Relaxed structures from a DFT study of a vacancy of W in free-standing monolayer WSi2N4

They can include metastable forms and reference structures, such as a clean host or a free molecule. Learned potentials proposed many of the starting structures, and made any amorphous part.

A slab (N144Si72W35, charge -2), relaxed in HSE06:
251
Lattice="17.3367 0 0 -8.6683 15.014 0 0 0 23" pbc="T T F"
N 1.435 0.835 8.047
N 4.33 0.835 8.028
N 7.224 0.835 8.024
N 10.117 0.835 8.027
N 13.012 0.832 8.041
N 15.899 0.83 8.031
N 2.888 3.337 8.027
N 5.779 3.336 8.025
N 8.67 3.336 8.024
N 11.562 3.334 8.026
N 14.454 3.329 8.041
N 0.001 3.356 7.985
N -1.446 5.846 8.019
N 1.446 5.845 8.022
N 4.335 5.839 8.025
N 7.225 5.838 8.024
N 10.114 5.837 8.024
N 13.004 5.835 8.027
N -2.891 8.342 8.021
N -0.001 8.345 8.017
N 2.889 8.341 8.021
N 5.779 8.341 8.025
N 8.669 8.341 8.024
N 11.557 8.341 8.024
N -4.333 10.842 8.016
N -1.445 10.844 8.017
N 1.441 10.842 8.017
N 4.329 10.839 8.022
N 7.223 10.845 8.027
N 10.11 10.847 8.029
N -5.776 13.344 8.004
N -2.887 13.345 8.016
N -0.001 13.346 8.021
N 2.882 13.343 8.019
N 5.762 13.335 7.985
N 8.663 13.354 8.047
Si 2.874 1.662 8.542
Si 5.772 1.665 8.53
Si 8.669 1.667 8.529
Si 11.568 1.664 8.533
Si -1.433 4.172 8.525
Si 1.438 4.169 8.527
Si 4.329 4.166 8.531
Si 7.223 4.169 8.528
Si 10.118 4.168 8.529
Si 13.011 4.163 8.533
Si -2.888 6.674 8.528
Si 0 6.676 8.523
Si 2.889 6.673 8.528
Si 5.779 6.673 8.529
Si 8.669 6.675 8.528
Si 11.56 6.673 8.529
Si -4.335 9.18 8.527
Si -1.446 9.177 8.524
Si 1.444 9.176 8.524
Si 4.334 9.176 8.528
Si 7.225 9.182 8.531
Si 10.112 9.183 8.53
Si -5.78 11.688 8.529
Si -2.892 11.679 8.522
Si -0.002 11.678 8.524
Si 2.887 11.676 8.523
Si 5.776 11.684 8.527
Si 8.666 11.695 8.543
Si -4.344 14.176 8.529
Si -1.449 14.179 8.527
Si 1.444 14.178 8.528
Si 4.339 14.169 8.525
Si -0.004 1.68 8.57
Si 14.471 1.654 8.556
Si -7.226 14.181 8.588
Si 7.211 14.177 8.569
N 14.504 1.635 10.284
N 2.871 1.673 10.265
N 5.781 1.667 10.257
N 8.671 1.668 10.258
N 11.569 1.668 10.261
N -0.027 1.82 10.25
N -1.442 4.21 10.259
N 1.45 4.19 10.26
N 4.336 4.169 10.259
N 7.226 4.17 10.257
N 10.118 4.168 10.258
N 13.008 4.161 10.261
N -2.891 6.68 10.257
N 0.002 6.689 10.253
N 2.892 6.677 10.257
N 5.782 6.671 10.258
N 8.67 6.671 10.257
N 11.56 6.671 10.258
N -4.332 9.174 10.256
N -1.444 9.178 10.254
N 1.443 9.176 10.254
N 4.332 9.171 10.257
N 7.226 9.175 10.259
N 10.115 9.175 10.257
N -5.762 11.665 10.255
N -2.882 11.673 10.252
N -0.002 11.675 10.254
N 2.876 11.668 10.253
N 5.764 11.664 10.26
N 8.655 11.693 10.266
N -7.156 14.141 10.279
N 7.078 14.127 10.25
N -4.315 14.172 10.255
N -1.443 14.179 10.256
N 1.438 14.178 10.257
N 4.302 14.158 10.258
W 5.78 0 11.5
W 8.666 -0.001 11.5
W 11.55 -0.001 11.5
W -1.363 2.542 11.5
W 1.43 2.5 11.5
W 4.326 2.494 11.5
W 7.224 2.501 11.5
W 10.121 2.5 11.5
W 13.033 2.484 11.5
W -2.892 5.012 11.5
W 0.005 5.03 11.5
W 2.891 5.008 11.5
W 5.78 5.003 11.5
W 8.672 5.003 11.5
W 11.564 5 11.5
W -4.334 7.509 11.5
W -1.444 7.515 11.5
W 1.446 7.512 11.5
W 4.336 7.506 11.5
W 7.226 7.507 11.5
W 10.114 7.508 11.5
W -5.778 10.008 11.499
W -2.887 10.011 11.5
W -0.001 10.01 11.5
W 2.885 10.005 11.5
W 5.777 10.006 11.5
W 8.672 10.021 11.5
W -4.322 12.505 11.499
W -1.445 12.509 11.5
W 1.438 12.507 11.5
W 4.314 12.495 11.5
W 7.217 12.527 11.5
W -7.202 12.552 11.499
W 5.785 14.924 11.5
W -5.803 14.978 11.499
N 14.504 1.635 12.717
N 2.871 1.673 12.734
N 5.781 1.666 12.742
N 8.671 1.668 12.742
N 11.569 1.668 12.74
N -0.027 1.819 12.749
N -1.442 4.21 12.742
N 1.45 4.189 12.741
N 4.336 4.169 12.741
N 7.226 4.17 12.743
N 10.118 4.168 12.742
N 13.009 4.161 12.74
N -2.891 6.68 12.743
N 0.002 6.689 12.747
N 2.892 6.677 12.743
N 5.782 6.671 12.742
N 8.67 6.671 12.742
N 11.56 6.671 12.742
N -4.332 9.174 12.743
N -1.444 9.178 12.745
N 1.443 9.176 12.746
N 4.332 9.171 12.743
N 7.226 9.175 12.741
N 10.115 9.175 12.742
N -5.762 11.665 12.744
N -2.882 11.674 12.747
N -0.002 11.675 12.745
N 2.876 11.668 12.747
N 5.765 11.664 12.74
N 8.655 11.693 12.733
N -7.156 14.141 12.72
N -4.315 14.172 12.744
N -1.443 14.179 12.743
N 1.438 14.178 12.743
N 4.302 14.158 12.742
N 7.078 14.127 12.75
Si -0.004 1.68 14.43
Si 14.472 1.654 14.445
Si -7.226 14.181 14.411
Si 7.211 14.177 14.431
Si 2.874 1.662 14.457
Si 5.772 1.665 14.47
Si 8.669 1.666 14.471
Si 11.569 1.664 14.468
Si -1.433 4.171 14.476
Si 1.438 4.169 14.473
Si 4.329 4.166 14.469
Si 7.223 4.169 14.472
Si 10.118 4.168 14.472
Si 13.012 4.163 14.468
Si -2.888 6.674 14.472
Si 0 6.676 14.477
Si 2.889 6.673 14.472
Si 5.779 6.673 14.471
Si 8.669 6.675 14.471
Si 11.56 6.673 14.471
Si -4.335 9.18 14.472
Si -1.446 9.177 14.476
Si 1.444 9.176 14.476
Si 4.334 9.176 14.472
Si 7.225 9.182 14.469
Si 10.112 9.183 14.47
Si -5.78 11.688 14.47
Si -2.892 11.679 14.477
Si -0.002 11.678 14.476
Si 2.887 11.676 14.477
Si 5.776 11.685 14.473
Si 8.666 11.695 14.456
Si -4.344 14.176 14.47
Si -1.449 14.179 14.472
Si 1.444 14.178 14.472
Si 4.339 14.17 14.476
N 1.435 0.835 14.952
N 4.33 0.835 14.971
N 7.224 0.835 14.976
N 10.117 0.835 14.973
N 13.012 0.832 14.96
N 15.899 0.83 14.97
N 2.888 3.337 14.973
N 5.779 3.336 14.975
N 8.67 3.336 14.976
N 11.562 3.334 14.975
N 14.453 3.329 14.96
N 0.001 3.356 15.015
N -1.446 5.846 14.981
N 1.446 5.845 14.978
N 4.335 5.838 14.975
N 7.225 5.838 14.976
N 10.114 5.837 14.976
N 13.004 5.835 14.973
N -2.891 8.342 14.978
N -0.001 8.345 14.983
N 2.889 8.341 14.979
N 5.78 8.341 14.975
N 8.669 8.341 14.975
N 11.557 8.341 14.975
N -4.333 10.842 14.983
N -1.445 10.844 14.982
N 1.441 10.843 14.983
N 4.329 10.839 14.978
N 7.223 10.845 14.972
N 10.11 10.847 14.97
N -5.776 13.344 14.995
N -2.887 13.345 14.983
N -0.002 13.346 14.978
N 2.882 13.343 14.981
N 5.762 13.335 15.015
N 8.663 13.354 14.952

A slab (N144Si72W35, charge -2), relaxed in HSE06:
251
Lattice="17.3367 0 0 -8.6683 15.014 0 0 0 23" pbc="T T F"
N 1.44 0.829 8.043
N 4.332 0.833 8.03
N 7.223 0.835 8.025
N 10.113 0.835 8.025
N 13.005 0.833 8.03
N 15.896 0.829 8.043
N 0 3.347 7.991
N 2.887 3.333 8.031
N 5.778 3.336 8.025
N 8.668 3.337 8.024
N 11.558 3.336 8.025
N 14.449 3.333 8.03
N -1.446 5.842 8.02
N 1.446 5.841 8.02
N 4.335 5.838 8.025
N 7.224 5.84 8.024
N 10.112 5.84 8.024
N 13.002 5.838 8.025
N -2.89 8.34 8.022
N 0 8.341 8.018
N 2.889 8.34 8.022
N 5.781 8.344 8.026
N 8.668 8.345 8.025
N 11.556 8.344 8.026
N -4.329 10.84 8.019
N -1.442 10.84 8.017
N 1.442 10.84 8.017
N 4.329 10.84 8.02
N 7.226 10.852 8.037
N 10.11 10.852 8.037
N -5.764 13.339 7.988
N -2.883 13.343 8.019
N 0 13.345 8.021
N 2.883 13.343 8.019
N 5.764 13.339 7.989
N 8.668 13.356 8.037
Si 2.874 1.658 8.545
Si 5.772 1.666 8.531
Si 8.668 1.668 8.529
Si 11.565 1.665 8.531
Si 14.463 1.658 8.544
Si -1.435 4.165 8.528
Si 1.435 4.165 8.528
Si 4.328 4.165 8.531
Si 7.221 4.17 8.529
Si 10.115 4.17 8.529
Si 13.009 4.166 8.531
Si -2.887 6.67 8.528
Si 0 6.671 8.524
Si 2.887 6.67 8.528
Si 5.778 6.674 8.529
Si 8.668 6.678 8.529
Si 11.559 6.674 8.529
Si -4.333 9.177 8.528
Si -1.444 9.173 8.524
Si 1.444 9.173 8.525
Si 4.333 9.176 8.528
Si 7.225 9.186 8.532
Si 10.111 9.186 8.532
Si -5.774 11.688 8.526
Si -2.887 11.677 8.523
Si 0 11.676 8.524
Si 2.887 11.677 8.523
Si 5.774 11.688 8.526
Si -4.338 14.174 8.526
Si -1.445 14.179 8.528
Si 1.445 14.179 8.528
Si 4.338 14.174 8.526
Si 0 1.672 8.581
Si 8.668 11.704 8.553
Si -7.216 14.175 8.573
Si 7.216 14.175 8.573
N 2.871 1.656 10.269
N 5.778 1.669 10.259
N 8.668 1.67 10.258
N 11.558 1.669 10.259
N 14.466 1.656 10.269
N 0 1.775 10.262
N -1.445 4.189 10.258
N 1.445 4.189 10.258
N 4.333 4.17 10.259
N 7.224 4.172 10.258
N 10.113 4.172 10.258
N 13.003 4.17 10.259
N -2.89 6.675 10.257
N 0 6.683 10.254
N 2.89 6.675 10.257
N 5.78 6.675 10.258
N 8.668 6.677 10.258
N 11.557 6.675 10.258
N -4.33 9.171 10.257
N -1.442 9.174 10.255
N 1.442 9.174 10.255
N 4.33 9.171 10.258
N 7.228 9.183 10.26
N 10.109 9.183 10.26
N -5.749 11.662 10.258
N -2.875 11.67 10.252
N 0 11.675 10.254
N 2.875 11.67 10.253
N 5.749 11.662 10.259
N 8.668 11.732 10.279
N -7.108 14.099 10.256
N 7.108 14.099 10.257
N -4.308 14.17 10.257
N -1.439 14.179 10.257
N 1.439 14.179 10.257
N 4.308 14.17 10.257
W 5.785 0 11.5
W 8.668 0.001 11.5
W 11.551 0 11.5
W -1.402 2.503 11.5
W 1.402 2.503 11.5
W 4.321 2.496 11.5
W 7.222 2.504 11.5
W 10.115 2.504 11.5
W 13.015 2.496 11.5
W -2.89 5.006 11.5
W 0 5.019 11.5
W 2.89 5.006 11.5
W 5.778 5.005 11.5
W 8.668 5.007 11.5
W 11.559 5.005 11.5
W -4.333 7.506 11.5
W -1.444 7.509 11.5
W 1.444 7.509 11.5
W 4.333 7.506 11.5
W 7.225 7.514 11.5
W 10.112 7.514 11.5
W -5.775 10.005 11.5
W -2.883 10.006 11.5
W 0 10.008 11.5
W 2.883 10.006 11.5
W 5.775 10.005 11.5
W 8.668 10.04 11.5
W -4.31 12.501 11.5
W -1.44 12.509 11.5
W 1.439 12.509 11.5
W 4.31 12.501 11.5
W -7.164 12.559 11.5
W 7.163 12.558 11.5
W -5.783 14.983 11.5
W 5.782 14.983 11.5
N 2.871 1.656 12.731
N 5.778 1.669 12.741
N 8.668 1.67 12.742
N 11.558 1.669 12.741
N 14.465 1.656 12.731
N 0 1.775 12.738
N -1.445 4.189 12.742
N 1.445 4.189 12.742
N 4.333 4.17 12.741
N 7.224 4.172 12.743
N 10.113 4.172 12.743
N 13.003 4.17 12.742
N -2.89 6.675 12.743
N 0 6.683 12.747
N 2.89 6.675 12.743
N 5.78 6.675 12.742
N 8.668 6.677 12.742
N 11.557 6.675 12.742
N -4.33 9.171 12.743
N -1.442 9.174 12.746
N 1.442 9.174 12.746
N 4.33 9.171 12.743
N 7.228 9.183 12.74
N 10.109 9.183 12.74
N -5.749 11.662 12.742
N -2.875 11.67 12.748
N 0 11.675 12.746
N 2.875 11.67 12.748
N 5.749 11.662 12.742
N 8.668 11.732 12.721
N -7.108 14.099 12.744
N 7.108 14.099 12.743
N -4.308 14.17 12.743
N -1.439 14.179 12.744
N 1.439 14.179 12.744
N 4.308 14.17 12.743
Si 0 1.672 14.419
Si 8.668 11.704 14.448
Si -7.216 14.175 14.428
Si 7.216 14.175 14.427
Si 2.874 1.658 14.455
Si 5.772 1.666 14.469
Si 8.668 1.668 14.471
Si 11.564 1.665 14.469
Si 14.462 1.658 14.456
Si -1.435 4.165 14.473
Si 1.435 4.165 14.472
Si 4.328 4.165 14.469
Si 7.221 4.17 14.472
Si 10.115 4.17 14.472
Si 13.009 4.166 14.469
Si -2.887 6.671 14.472
Si 0 6.671 14.476
Si 2.887 6.67 14.472
Si 5.778 6.674 14.471
Si 8.668 6.678 14.472
Si 11.559 6.674 14.471
Si -4.333 9.177 14.472
Si -1.444 9.173 14.476
Si 1.444 9.173 14.476
Si 4.333 9.176 14.472
Si 7.225 9.186 14.469
Si 10.111 9.186 14.469
Si -5.774 11.688 14.474
Si -2.887 11.677 14.477
Si 0 11.676 14.476
Si 2.887 11.677 14.478
Si 5.774 11.688 14.475
Si -4.339 14.174 14.474
Si -1.446 14.179 14.473
Si 1.445 14.179 14.473
Si 4.338 14.174 14.474
N 1.44 0.829 14.957
N 4.332 0.833 14.97
N 7.223 0.835 14.975
N 10.113 0.835 14.975
N 13.005 0.833 14.97
N 15.896 0.829 14.957
N 0 3.347 15.009
N 2.887 3.333 14.969
N 5.778 3.336 14.975
N 8.668 3.337 14.976
N 11.558 3.336 14.975
N 14.449 3.333 14.97
N -1.446 5.842 14.98
N 1.446 5.842 14.98
N 4.335 5.838 14.975
N 7.224 5.84 14.976
N 10.112 5.84 14.976
N 13.002 5.838 14.975
N -2.89 8.34 14.978
N 0 8.341 14.982
N 2.889 8.34 14.978
N 5.781 8.344 14.974
N 8.668 8.345 14.975
N 11.556 8.344 14.974
N -4.329 10.84 14.981
N -1.442 10.84 14.983
N 1.442 10.84 14.983
N 4.329 10.84 14.981
N 7.226 10.852 14.963
N 10.11 10.852 14.963
N -5.764 13.339 15.011
N -2.883 13.343 14.981
N 0 13.345 14.979
N 2.883 13.343 14.982
N 5.764 13.339 15.012
N 8.668 13.356 14.963

A slab (N144Si72W35), relaxed in rev-vdW-DF2:
251
Lattice="17.4433 0 0 -8.7216 15.1063 0 0 0 23" pbc="T T F"
N 1.446 0.835 8.021
N 4.354 0.839 8.019
N 7.266 0.84 8.01
N 10.177 0.84 8.011
N 13.089 0.839 8.02
N 15.997 0.835 8.022
N 0 3.371 7.979
N 2.904 3.352 8.02
N 5.813 3.356 8.008
N 8.722 3.357 8.008
N 11.631 3.356 8.009
N 14.54 3.351 8.021
N -1.455 5.878 8.007
N 1.455 5.878 8.007
N 4.361 5.873 8.011
N 7.268 5.875 8.008
N 10.175 5.875 8.008
N 13.083 5.872 8.011
N -2.908 8.392 8.007
N 0 8.394 8.003
N 2.908 8.392 8.007
N 5.816 8.393 8.011
N 8.722 8.394 8.008
N 11.627 8.393 8.01
N -4.358 10.907 8.005
N -1.452 10.909 8.002
N 1.452 10.909 8.003
N 4.359 10.907 8.006
N 7.271 10.916 8.02
N 10.172 10.916 8.019
N -5.802 13.421 7.976
N -2.903 13.427 8.005
N 0 13.428 8.007
N 2.904 13.427 8.006
N 5.803 13.421 7.978
N 8.721 13.437 8.021
Si 0 1.687 8.531
Si 2.892 1.67 8.516
Si 5.809 1.678 8.505
Si 8.722 1.679 8.505
Si 11.634 1.678 8.506
Si 14.551 1.67 8.517
Si -1.447 4.197 8.501
Si 1.447 4.197 8.5
Si 4.358 4.192 8.506
Si 7.267 4.196 8.503
Si 10.176 4.196 8.503
Si 13.086 4.192 8.506
Si -2.907 6.714 8.505
Si 0 6.716 8.5
Si 2.908 6.714 8.505
Si 5.815 6.714 8.505
Si 8.722 6.715 8.503
Si 11.629 6.714 8.505
Si -4.361 9.231 8.504
Si -1.453 9.232 8.501
Si 1.454 9.232 8.501
Si 4.361 9.231 8.505
Si 7.27 9.236 8.506
Si 10.174 9.237 8.505
Si -2.905 11.748 8.498
Si 0 11.749 8.501
Si 2.905 11.748 8.499
Si -5.81 11.754 8.499
Si 5.81 11.754 8.5
Si 8.722 11.767 8.515
Si -7.26 14.263 8.529
Si -4.363 14.261 8.499
Si -1.453 14.267 8.504
Si 1.453 14.267 8.504
Si 4.363 14.261 8.501
Si 7.261 14.263 8.53
N 5.807 1.679 10.249
N 8.722 1.681 10.249
N 0 1.817 10.241
N 4.358 4.19 10.25
N 7.267 4.196 10.248
N 10.176 4.196 10.248
N -2.909 6.716 10.249
N 0 6.725 10.244
N 2.909 6.717 10.249
N 5.816 6.713 10.249
N 8.722 6.715 10.248
N 11.627 6.713 10.249
N -4.359 9.228 10.248
N -1.452 9.232 10.246
N 1.453 9.232 10.246
N 4.36 9.228 10.249
N 7.272 9.238 10.25
N 10.171 9.238 10.249
N -5.796 11.737 10.25
N -2.898 11.744 10.243
N 0 11.748 10.246
N 2.898 11.744 10.244
N -7.148 14.198 10.239
N 7.149 14.198 10.241
N -4.341 14.258 10.25
N -1.45 14.268 10.248
N 1.45 14.268 10.248
N 2.868 1.657 10.265
N 11.636 1.679 10.25
N 14.574 1.656 10.266
N -1.455 4.218 10.251
N 1.455 4.218 10.251
N 13.086 4.19 10.25
N 5.796 11.737 10.251
N 8.722 11.794 10.265
N 4.341 14.258 10.251
W 5.821 0.003 11.5
W 8.722 0.001 11.501
W 11.623 0.003 11.501
W -1.401 2.535 11.501
W 1.4 2.535 11.501
W 4.339 2.505 11.5
W 7.265 2.518 11.501
W 10.178 2.518 11.501
W 13.105 2.505 11.501
W 2.912 5.039 11.501
W 5.813 5.033 11.501
W 8.722 5.036 11.501
W 11.63 5.033 11.501
W 14.531 5.04 11.501
W 0 5.058 11.501
W -4.362 7.553 11.501
W -1.454 7.557 11.501
W 1.454 7.557 11.501
W 4.362 7.553 11.501
W 7.27 7.556 11.501
W 10.174 7.556 11.501
W -2.904 10.069 11.5
W 0 10.071 11.501
W 2.904 10.069 11.501
W 5.814 10.064 11.501
W 8.722 10.096 11.5
W 11.63 10.064 11.5
W -7.226 12.626 11.499
W -4.341 12.577 11.5
W -1.45 12.587 11.5
W 1.45 12.587 11.501
W 4.341 12.577 11.501
W 7.226 12.626 11.5
W -5.826 15.052 11.499
W 5.826 15.052 11.501
N 2.869 1.656 12.735
N 14.574 1.657 12.737
N -5.796 11.737 12.749
N 8.722 11.794 12.735
N -4.341 14.258 12.749
N 5.807 1.679 12.751
N 8.721 1.681 12.753
N 11.636 1.679 12.752
N 0 1.817 12.761
N -1.455 4.218 12.751
N 1.455 4.218 12.751
N 4.358 4.189 12.752
N 7.267 4.196 12.754
N 10.176 4.196 12.754
N 13.085 4.19 12.752
N -2.909 6.717 12.753
N 0 6.725 12.758
N 2.909 6.717 12.754
N 5.817 6.713 12.753
N 8.722 6.715 12.754
N 11.627 6.713 12.753
N -4.36 9.229 12.753
N -1.452 9.232 12.756
N 1.453 9.232 12.756
N 4.36 9.229 12.753
N 7.272 9.238 12.751
N 10.171 9.238 12.751
N -2.898 11.744 12.757
N 0 11.748 12.756
N 2.898 11.744 12.758
N 5.796 11.737 12.751
N -7.148 14.198 12.759
N 7.148 14.198 12.761
N -1.45 14.268 12.753
N 1.45 14.268 12.753
N 4.341 14.258 12.751
Si 0 1.687 14.472
Si 2.892 1.67 14.484
Si 5.809 1.678 14.495
Si 8.722 1.679 14.497
Si 11.634 1.678 14.496
Si 14.551 1.67 14.486
Si -1.447 4.198 14.502
Si 1.447 4.198 14.502
Si 4.358 4.192 14.496
Si 7.267 4.196 14.498
Si 10.176 4.196 14.499
Si 13.086 4.192 14.496
Si -2.907 6.714 14.498
Si 0 6.716 14.503
Si 2.908 6.714 14.498
Si 5.815 6.714 14.497
Si 8.722 6.715 14.498
Si 11.628 6.714 14.497
Si -4.361 9.232 14.497
Si -1.453 9.232 14.5
Si 1.454 9.232 14.501
Si 4.361 9.231 14.498
Si 7.27 9.237 14.495
Si 10.174 9.237 14.495
Si -2.905 11.748 14.502
Si 0 11.749 14.5
Si 2.905 11.748 14.503
Si -5.81 11.754 14.5
Si 5.81 11.754 14.501
Si 8.722 11.767 14.484
Si -7.261 14.263 14.47
Si -4.363 14.261 14.5
Si -1.453 14.267 14.497
Si 1.453 14.267 14.497
Si 4.363 14.261 14.502
Si 7.261 14.263 14.471
N 1.446 0.835 14.979
N 4.354 0.839 14.98
N 7.266 0.84 14.991
N 10.177 0.84 14.991
N 13.089 0.839 14.982
N 15.997 0.835 14.98
N 0 3.371 15.024
N 2.904 3.351 14.981
N 5.813 3.356 14.993
N 8.722 3.357 14.994
N 11.63 3.356 14.994
N 14.54 3.352 14.982
N -1.455 5.878 14.996
N 1.455 5.878 14.996
N 4.361 5.873 14.991
N 7.268 5.875 14.994
N 10.175 5.875 14.994
N 13.082 5.873 14.992
N -2.908 8.392 14.995
N 0 8.394 14.999
N 2.908 8.392 14.995
N 5.816 8.394 14.991
N 8.722 8.394 14.993
N 11.627 8.394 14.991
N -4.359 10.908 14.994
N -1.452 10.909 14.999
N 1.452 10.909 14.999
N 4.359 10.907 14.996
N 7.271 10.916 14.981
N 10.172 10.916 14.98
N -5.803 13.421 15.021
N -2.904 13.427 14.994
N 0 13.429 14.994
N 2.903 13.427 14.996
N 5.803 13.421 15.024
N 8.722 13.437 14.979

A slab (N144Si72W35, charge -1, net moment 1 μB), relaxed in rev-vdW-DF2:
251
Lattice="17.4433 0 0 -8.7216 15.1063 0 0 0 23" pbc="T T F"
N 1.447 0.836 8.022
N 4.357 0.839 8.009
N 7.268 0.84 8.004
N 10.178 0.84 8.006
N 13.088 0.838 8.014
N 15.996 0.833 8.015
N 14.54 3.35 8.016
N 0.001 3.368 7.974
N 2.906 3.354 8.009
N 5.814 3.357 8.004
N 8.723 3.358 8.003
N 11.631 3.356 8.004
N -1.454 5.878 7.999
N 1.455 5.878 8
N 4.362 5.874 8.004
N 7.269 5.875 8.003
N 10.176 5.875 8.003
N 13.083 5.872 8.006
N -2.908 8.392 8.002
N -0.001 8.394 7.997
N 2.907 8.392 8.001
N 5.816 8.394 8.006
N 8.722 8.395 8.004
N 11.627 8.394 8.005
N -4.358 10.908 7.999
N -1.453 10.909 7.997
N 1.451 10.908 7.997
N 4.357 10.906 8.001
N 7.269 10.916 8.014
N 10.171 10.917 8.015
N -5.805 13.423 7.975
N -2.904 13.427 8
N -0.001 13.428 8.001
N 2.902 13.426 8.001
N 5.798 13.418 7.966
N 8.719 13.436 8.016
Si -0.001 1.683 8.543
Si 2.894 1.671 8.516
Si 5.809 1.677 8.507
Si 8.722 1.678 8.506
Si 11.636 1.676 8.508
Si 14.553 1.667 8.522
Si -1.445 4.195 8.503
Si 1.447 4.194 8.504
Si 4.357 4.193 8.507
Si 7.267 4.196 8.505
Si 10.178 4.195 8.505
Si 13.089 4.191 8.508
Si -2.906 6.713 8.506
Si 0 6.714 8.501
Si 2.906 6.713 8.505
Si 5.815 6.714 8.506
Si 8.722 6.717 8.505
Si 11.63 6.715 8.506
Si -4.361 9.233 8.506
Si -1.454 9.232 8.502
Si 1.453 9.231 8.502
Si 4.36 9.231 8.506
Si 7.27 9.239 8.508
Si 10.174 9.24 8.508
Si -2.907 11.75 8.5
Si -0.001 11.749 8.502
Si 2.904 11.748 8.501
Si -5.811 11.758 8.503
Si 5.809 11.756 8.502
Si 8.72 11.77 8.522
Si -7.265 14.264 8.544
Si -4.366 14.263 8.504
Si -1.455 14.267 8.505
Si 1.453 14.267 8.506
Si 4.364 14.259 8.501
Si 7.257 14.261 8.536
N 5.813 1.679 10.248
N 8.723 1.68 10.248
N 11.637 1.68 10.25
N -0.012 1.796 10.247
N -1.452 4.221 10.248
N 1.457 4.213 10.249
N 4.36 4.195 10.248
N 7.27 4.197 10.247
N 10.178 4.196 10.247
N 13.087 4.19 10.249
N -2.908 6.717 10.248
N 0.001 6.724 10.243
N 2.909 6.716 10.247
N 5.817 6.714 10.248
N 8.723 6.716 10.247
N 11.629 6.714 10.248
N -4.359 9.23 10.247
N -1.452 9.233 10.245
N 1.452 9.231 10.245
N 4.358 9.228 10.247
N 7.273 9.238 10.249
N 10.173 9.238 10.249
N -5.793 11.738 10.248
N -2.898 11.745 10.243
N -0.001 11.748 10.244
N 2.895 11.742 10.243
N 5.793 11.735 10.25
N -7.174 14.199 10.248
N 7.136 14.192 10.237
N -4.344 14.262 10.248
N -1.451 14.267 10.247
N 1.449 14.266 10.247
N 4.338 14.255 10.25
N 14.573 1.648 10.265
N 2.89 1.669 10.256
N 8.713 11.794 10.265
W 5.818 0.001 11.5
W 8.721 0.001 11.5
W 11.623 0.001 11.5
W -1.387 2.534 11.5
W 1.422 2.517 11.5
W 4.349 2.511 11.5
W 7.267 2.519 11.5
W 10.18 2.518 11.5
W 13.107 2.505 11.5
W -2.909 5.038 11.5
W 2.91 5.038 11.5
W 5.815 5.034 11.5
W 8.724 5.037 11.5
W 11.633 5.033 11.5
W 0.003 5.054 11.5
W -4.36 7.554 11.5
W -1.452 7.557 11.5
W 1.454 7.556 11.5
W 4.361 7.552 11.5
W 7.27 7.557 11.5
W 10.175 7.558 11.5
W -5.813 10.068 11.5
W -2.903 10.07 11.5
W 0 10.071 11.5
W 2.902 10.068 11.5
W 5.812 10.065 11.5
W 8.723 10.097 11.5
W -7.222 12.638 11.5
W -4.344 12.581 11.5
W -1.451 12.587 11.5
W 1.448 12.586 11.5
W 4.34 12.576 11.5
W 7.228 12.623 11.5
W -5.831 15.079 11.5
W 5.824 15.051 11.5
N 14.572 1.648 12.735
N 2.89 1.669 12.743
N 8.713 11.794 12.735
N 5.813 1.679 12.752
N 8.723 1.68 12.753
N 11.637 1.68 12.751
N -0.012 1.796 12.753
N -1.452 4.221 12.752
N 1.457 4.213 12.751
N 4.36 4.195 12.752
N 7.27 4.197 12.753
N 10.178 4.196 12.753
N 13.087 4.19 12.751
N -2.908 6.717 12.753
N 0.001 6.725 12.757
N 2.909 6.716 12.753
N 5.817 6.714 12.753
N 8.723 6.716 12.753
N 11.629 6.714 12.752
N -4.359 9.23 12.753
N -1.452 9.233 12.755
N 1.452 9.232 12.756
N 4.358 9.228 12.753
N 7.273 9.238 12.751
N 10.173 9.239 12.751
N -5.793 11.739 12.752
N -2.898 11.745 12.757
N -0.001 11.748 12.756
N 2.895 11.742 12.757
N 5.793 11.735 12.75
N -7.174 14.199 12.752
N 7.136 14.192 12.763
N -4.344 14.262 12.751
N -1.451 14.267 12.753
N 1.449 14.266 12.753
N 4.338 14.255 12.75
Si -0.001 1.683 14.457
Si 2.894 1.671 14.484
Si 5.809 1.677 14.493
Si 8.722 1.678 14.494
Si 11.636 1.676 14.492
Si 14.553 1.667 14.478
Si -1.445 4.195 14.498
Si 1.447 4.194 14.496
Si 4.357 4.193 14.493
Si 7.267 4.196 14.495
Si 10.178 4.195 14.495
Si 13.089 4.191 14.492
Si -2.906 6.713 14.494
Si 0 6.714 14.5
Si 2.906 6.713 14.495
Si 5.815 6.714 14.494
Si 8.722 6.717 14.495
Si 11.63 6.715 14.494
Si -4.361 9.233 14.494
Si -1.454 9.232 14.498
Si 1.453 9.231 14.498
Si 4.36 9.231 14.494
Si 7.27 9.239 14.492
Si 10.174 9.24 14.492
Si -2.907 11.75 14.499
Si -0.001 11.749 14.498
Si 2.904 11.748 14.499
Si -5.811 11.758 14.497
Si 5.809 11.756 14.498
Si 8.72 11.77 14.478
Si -7.265 14.264 14.456
Si -4.366 14.263 14.496
Si -1.455 14.267 14.495
Si 1.453 14.267 14.494
Si 4.364 14.259 14.499
Si 7.257 14.261 14.463
N 1.447 0.836 14.978
N 4.357 0.839 14.991
N 7.268 0.84 14.996
N 10.178 0.84 14.995
N 13.088 0.838 14.986
N 15.996 0.833 14.985
N 0.001 3.368 15.026
N 2.906 3.354 14.991
N 5.814 3.357 14.996
N 8.723 3.358 14.997
N 11.631 3.356 14.996
N 14.54 3.35 14.985
N -1.454 5.878 15.001
N 1.455 5.878 15
N 4.362 5.874 14.996
N 7.269 5.875 14.997
N 10.176 5.875 14.997
N 13.083 5.873 14.995
N -2.908 8.392 14.998
N -0.001 8.394 15.003
N 2.907 8.392 14.999
N 5.816 8.394 14.995
N 8.722 8.395 14.996
N 11.627 8.394 14.995
N -4.358 10.908 15.001
N -1.453 10.909 15.003
N 1.451 10.909 15.003
N 4.357 10.906 14.999
N 7.27 10.916 14.986
N 10.171 10.917 14.985
N -5.805 13.423 15.025
N -2.904 13.427 15
N -0.001 13.428 14.999
N 2.902 13.426 14.999
N 5.798 13.418 15.034
N 8.719 13.436 14.984
